Relaxed surfaces of Hf2Ti3N4 (P-3m1)

Miller indices refer to the conventional cell with roughly a = 3.1 Å, c = 12.5 Å. A slab's termination, or an adsorbate's site, needn't be the most stable one. Unless it was free, the lattice is the bulk crystal's, which may come from another functional.

A (10-13) slab (10 Hf, 20 N and 15 Ti atoms), relaxed in r2SCAN:
45
Lattice="3.0961 0 0 1.5481 14.8032 0 0 0 24.5312" pbc="T T F"
N 1.548 1.782 7.563
Hf 3.096 0.187 7.705
Ti 3.096 3.138 7.683
N 3.096 13.392 7.657
N 3.096 7.23 7.847
N 3.096 10.427 7.758
Hf 1.548 8.864 7.944
Ti 1.548 11.882 7.92
Ti 1.548 5.835 8.109
N 3.096 0.322 9.828
Ti 1.548 1.788 9.801
N 1.548 11.951 9.934
Hf 3.096 13.552 9.928
Ti 3.096 10.433 10.005
Hf 3.096 7.353 10.129
N 1.548 8.95 10.087
N 1.548 5.754 10.179
Ti 3.096 4.247 10.269
Ti 3.096 0.326 12.008
N 3.096 13.671 12.14
N 3.096 10.476 12.19
Hf 1.548 12.072 12.155
N 3.096 7.474 12.342
Ti 1.548 8.975 12.266
N 3.096 4.279 12.391
Hf 1.548 5.879 12.376
Ti 1.548 2.821 12.523
Ti 3.096 13.704 14.262
N 1.548 9.001 14.444
Hf 3.096 10.598 14.402
N 1.548 12.197 14.353
Ti 3.096 7.518 14.526
Hf 3.096 4.398 14.603
N 1.548 6 14.597
Ti 3.096 1.359 14.731
N 1.548 2.825 14.703
Ti 1.548 12.115 16.423
Ti 1.548 6.069 16.611
Hf 1.548 9.086 16.587
N 3.096 10.721 16.684
Ti 1.548 0.009 16.849
Hf 1.548 2.96 16.826
N 3.096 7.523 16.773
N 3.096 4.558 16.875
N 3.096 1.365 16.968

A (10-12) slab (10 Hf, 20 N and 15 Ti atoms), relaxed in r2SCAN:
45
Lattice="3.0961 0 0 0 13.5347 0 0 0 27.4205" pbc="T T F"
N 1.548 2.399 7.785
Ti 0 3.661 7.767
Hf 0 0.869 8.249
N 1.548 12.844 8.464
N 1.548 9.983 9.045
Ti 0 11.442 8.98
Hf 0 8.495 9.463
N 1.548 6.921 9.658
Ti 1.548 2.83 10.001
Ti 0 5.501 9.994
N 0 1.399 10.341
Hf 1.548 13.41 10.678
N 0 11.835 10.963
Ti 1.548 10.361 11.264
N 0 8.893 11.561
Hf 1.548 7.311 11.855
N 0 5.756 12.13
Ti 0 1.777 12.464
Ti 1.548 4.324 12.478
N 1.548 0.365 12.837
Hf 0 12.327 13.117
N 1.548 10.746 13.407
Ti 0 9.285 13.71
N 1.548 7.824 14.013
Hf 0 6.243 14.304
N 1.548 4.671 14.584
Ti 1.548 0.712 14.943
Ti 0 3.258 14.957
N 0 12.814 15.29
Hf 1.548 11.259 15.565
N 0 9.678 15.859
Ti 1.548 8.21 16.157
N 0 6.735 16.457
Hf 1.548 5.16 16.743
N 0 3.637 17.079
Ti 1.548 2.205 17.419
Ti 0 13.07 17.427
N 1.548 11.649 17.763
Hf 0 10.076 17.958
Ti 0 7.128 18.441
N 1.548 8.587 18.375
N 1.548 5.726 18.956
Hf 0 4.166 19.172
N 1.548 2.637 19.635
Ti 0 1.375 19.653
